Relaxed structures from a DFT study of H2 adsorbed on Si-terminated Mo5Si3(110)

They can include metastable forms and reference structures, such as a clean host or a free molecule. Learned potentials proposed many of the starting structures, and made any amorphous part.

A slab (H2Mo30Si24), relaxed in rev-vdW-DF2 with the first 21 atoms held:
56
Lattice="10.0396 0 0 -0.743 10.012 0 0 0 22.5" pbc="T T F"
Si 9.141 0.834 6
Si 7.344 2.503 6
Si 5.547 4.172 6
Si 3.75 5.84 6
Si 1.953 7.509 6
Si 0.156 9.178 6
Mo 6.842 0.161 7.01
Mo 1.4 1.508 7.01
Mo 3.248 3.498 7.01
Mo 7.846 4.845 7.01
Mo -0.346 6.835 7.01
Mo 4.251 8.183 7.01
Si 4.121 0.834 7.129
Si 0.527 4.172 7.129
Si 6.973 7.509 7.129
Mo 8.93 2.409 8.058
Mo 5.758 2.597 8.058
Mo 5.335 5.746 8.058
Mo 2.164 5.935 8.058
Mo 1.741 9.083 8.058
Mo 8.61 9.272 8.058
Mo 5.002 0.016 9.433
Si 0.776 0.836 9.376
Si 7.467 0.833 9.377
Mo 3.24 1.652 9.433
Mo 1.408 3.354 9.432
Si 3.872 4.17 9.377
Si 7.222 4.173 9.377
Mo -0.354 4.99 9.432
Mo 7.853 6.691 9.433
Si 0.278 7.507 9.377
Si 3.627 7.51 9.377
Mo 6.092 8.327 9.433
Mo 8.947 2.427 10.724
Mo 5.741 2.578 10.723
Mo 5.352 5.764 10.723
Mo 2.147 5.916 10.723
Mo 1.759 9.102 10.722
Mo 8.592 9.253 10.723
Mo 6.84 0.158 11.735
Mo 1.403 1.51 11.734
Mo 3.246 3.495 11.735
Mo 7.847 4.848 11.734
Mo -0.348 6.833 11.735
Mo 4.253 8.184 11.735
Si 0.527 4.172 11.849
Si 4.121 0.834 11.852
Si 6.972 7.509 11.851
Si 9.141 0.834 12.752
Si 7.345 2.503 12.753
Si 5.547 4.171 12.752
Si 3.749 5.84 12.753
Si 1.952 7.508 12.752
Si 0.156 9.178 12.752
H 0.409 3.332 15.226
H -0.044 3.689 15.709

A slab (H2Mo30Si24), relaxed in rev-vdW-DF2 with the first 21 atoms held:
56
Lattice="10.0396 0 0 -0.743 10.012 0 0 0 22.5" pbc="T T F"
Si 9.141 0.834 6
Si 7.344 2.503 6
Si 5.547 4.172 6
Si 3.75 5.84 6
Si 1.953 7.509 6
Si 0.156 9.178 6
Mo 6.842 0.161 7.01
Mo 1.4 1.508 7.01
Mo 3.248 3.498 7.01
Mo 7.846 4.845 7.01
Mo -0.346 6.835 7.01
Mo 4.251 8.183 7.01
Si 4.121 0.834 7.129
Si 0.527 4.172 7.129
Si 6.973 7.509 7.129
Mo 8.93 2.409 8.058
Mo 5.758 2.597 8.058
Mo 5.335 5.746 8.058
Mo 2.164 5.935 8.058
Mo 1.741 9.083 8.058
Mo 8.61 9.272 8.058
Mo 5.002 0.016 9.433
Si 0.776 0.836 9.377
Si 7.466 0.833 9.377
Mo 3.241 1.652 9.433
Mo 1.408 3.354 9.432
Si 3.872 4.17 9.377
Si 7.222 4.173 9.377
Mo -0.354 4.99 9.432
Mo 7.853 6.691 9.433
Si 0.278 7.508 9.376
Si 3.627 7.51 9.377
Mo 6.092 8.327 9.433
Mo 8.947 2.427 10.723
Mo 5.741 2.579 10.723
Mo 5.353 5.765 10.723
Mo 2.147 5.916 10.724
Mo 1.759 9.102 10.723
Mo 8.592 9.254 10.722
Mo 6.841 0.159 11.735
Mo 1.402 1.51 11.735
Mo 3.246 3.496 11.734
Mo 7.848 4.848 11.735
Mo -0.349 6.833 11.734
Mo 4.253 8.185 11.735
Si 0.527 4.171 11.848
Si 4.121 0.834 11.851
Si 6.973 7.509 11.852
Si 9.142 0.835 12.752
Si 7.345 2.504 12.753
Si 5.547 4.172 12.752
Si 3.749 5.84 12.753
Si 1.952 7.509 12.752
Si 0.155 9.177 12.752
H 0.567 4.961 15.209
H 1.024 4.632 15.707

A slab (H2Mo30Si24), relaxed in rev-vdW-DF2 with the first 21 atoms held:
56
Lattice="10.0396 0 0 -0.743 10.012 0 0 0 22.5" pbc="T T F"
Si 9.141 0.834 6
Si 7.344 2.503 6
Si 5.547 4.172 6
Si 3.75 5.84 6
Si 1.953 7.509 6
Si 0.156 9.178 6
Mo 6.842 0.161 7.01
Mo 1.4 1.508 7.01
Mo 3.248 3.498 7.01
Mo 7.846 4.845 7.01
Mo -0.346 6.835 7.01
Mo 4.251 8.183 7.01
Si 4.121 0.834 7.129
Si 0.527 4.172 7.129
Si 6.973 7.509 7.129
Mo 8.93 2.409 8.058
Mo 5.758 2.597 8.058
Mo 5.335 5.746 8.058
Mo 2.164 5.935 8.058
Mo 1.741 9.083 8.058
Mo 8.61 9.272 8.058
Mo 5.002 0.016 9.433
Si 0.776 0.836 9.377
Si 7.467 0.833 9.377
Mo 3.24 1.652 9.433
Mo 1.408 3.354 9.432
Si 3.872 4.17 9.377
Si 7.222 4.173 9.376
Mo -0.354 4.99 9.432
Mo 7.853 6.691 9.433
Si 0.278 7.507 9.377
Si 3.627 7.511 9.377
Mo 6.092 8.327 9.433
Mo 8.947 2.427 10.724
Mo 5.741 2.579 10.723
Mo 5.353 5.765 10.722
Mo 2.147 5.916 10.723
Mo 1.758 9.102 10.723
Mo 8.592 9.253 10.723
Mo 6.84 0.159 11.735
Mo 1.403 1.51 11.734
Mo 3.246 3.496 11.735
Mo 7.847 4.848 11.734
Mo -0.348 6.833 11.735
Mo 4.253 8.184 11.735
Si 0.528 4.172 11.849
Si 4.121 0.834 11.851
Si 6.972 7.509 11.852
Si 9.141 0.835 12.752
Si 7.344 2.503 12.752
Si 5.547 4.172 12.752
Si 3.749 5.84 12.752
Si 1.952 7.508 12.753
Si 0.155 9.178 12.752
H -0.291 3.971 15.248
H 0.078 3.502 15.706

A slab (H2Mo30Si24), relaxed in rev-vdW-DF2 with the first 21 atoms held:
56
Lattice="10.0396 0 0 -0.743 10.012 0 0 0 22.5" pbc="T T F"
Si 9.141 0.834 6
Si 7.344 2.503 6
Si 5.547 4.172 6
Si 3.75 5.84 6
Si 1.953 7.509 6
Si 0.156 9.178 6
Mo 6.842 0.161 7.01
Mo 1.4 1.508 7.01
Mo 3.248 3.498 7.01
Mo 7.846 4.845 7.01
Mo -0.346 6.835 7.01
Mo 4.251 8.183 7.01
Si 4.121 0.834 7.129
Si 0.527 4.172 7.129
Si 6.973 7.509 7.129
Mo 8.93 2.409 8.058
Mo 5.758 2.597 8.058
Mo 5.335 5.746 8.058
Mo 2.164 5.935 8.058
Mo 1.741 9.083 8.058
Mo 8.61 9.272 8.058
Mo 5.002 0.016 9.433
Si 0.776 0.836 9.377
Si 7.466 0.833 9.377
Mo 3.241 1.652 9.433
Mo 1.408 3.353 9.432
Si 3.872 4.171 9.376
Si 7.222 4.173 9.377
Mo -0.354 4.989 9.432
Mo 7.853 6.691 9.432
Si 0.278 7.507 9.377
Si 3.627 7.51 9.377
Mo 6.092 8.327 9.433
Mo 8.947 2.427 10.723
Mo 5.741 2.579 10.722
Mo 5.353 5.765 10.723
Mo 2.147 5.916 10.724
Mo 1.759 9.102 10.723
Mo 8.592 9.254 10.723
Mo 6.841 0.159 11.735
Mo 1.402 1.509 11.735
Mo 3.247 3.496 11.734
Mo 7.848 4.848 11.734
Mo -0.349 6.833 11.734
Mo 4.253 8.184 11.735
Si 0.527 4.171 11.848
Si 4.122 0.834 11.852
Si 6.972 7.509 11.851
Si 9.141 0.834 12.753
Si 7.344 2.504 12.753
Si 5.548 4.172 12.752
Si 3.75 5.84 12.752
Si 1.952 7.508 12.753
Si 0.156 9.177 12.752
H 1.208 4.311 15.21
H 0.899 4.749 15.738

A slab (H2Mo30Si24), relaxed in rev-vdW-DF2 with the first 21 atoms held:
56
Lattice="10.0396 0 0 -0.743 10.012 0 0 0 22.5" pbc="T T F"
Si 9.141 0.834 6
Si 7.344 2.503 6
Si 5.547 4.172 6
Si 3.75 5.84 6
Si 1.953 7.509 6
Si 0.156 9.178 6
Mo 6.842 0.161 7.01
Mo 1.4 1.508 7.01
Mo 3.248 3.498 7.01
Mo 7.846 4.845 7.01
Mo -0.346 6.835 7.01
Mo 4.251 8.183 7.01
Si 4.121 0.834 7.129
Si 0.527 4.172 7.129
Si 6.973 7.509 7.129
Mo 8.93 2.409 8.058
Mo 5.758 2.597 8.058
Mo 5.335 5.746 8.058
Mo 2.164 5.935 8.058
Mo 1.741 9.083 8.058
Mo 8.61 9.272 8.058
Mo 5.002 0.016 9.433
Si 0.776 0.836 9.377
Si 7.466 0.833 9.377
Mo 3.24 1.652 9.433
Mo 1.408 3.354 9.433
Si 3.872 4.17 9.377
Si 7.221 4.173 9.377
Mo -0.354 4.989 9.433
Mo 7.853 6.691 9.432
Si 0.278 7.507 9.377
Si 3.627 7.51 9.377
Mo 6.092 8.327 9.432
Mo 8.947 2.427 10.723
Mo 5.741 2.578 10.723
Mo 5.353 5.764 10.724
Mo 2.147 5.916 10.723
Mo 1.758 9.102 10.723
Mo 8.592 9.253 10.723
Mo 6.84 0.158 11.735
Mo 1.402 1.51 11.735
Mo 3.246 3.496 11.735
Mo 7.848 4.847 11.734
Mo -0.348 6.833 11.735
Mo 4.253 8.185 11.734
Si 6.973 7.509 11.849
Si 4.121 0.834 11.852
Si 0.527 4.171 11.851
Si 9.14 0.834 12.753
Si 7.343 2.503 12.752
Si 5.547 4.172 12.752
Si 3.75 5.84 12.752
Si 1.953 7.509 12.752
Si 0.155 9.177 12.752
H 6.158 7.3 15.218
H 6.505 6.858 15.718
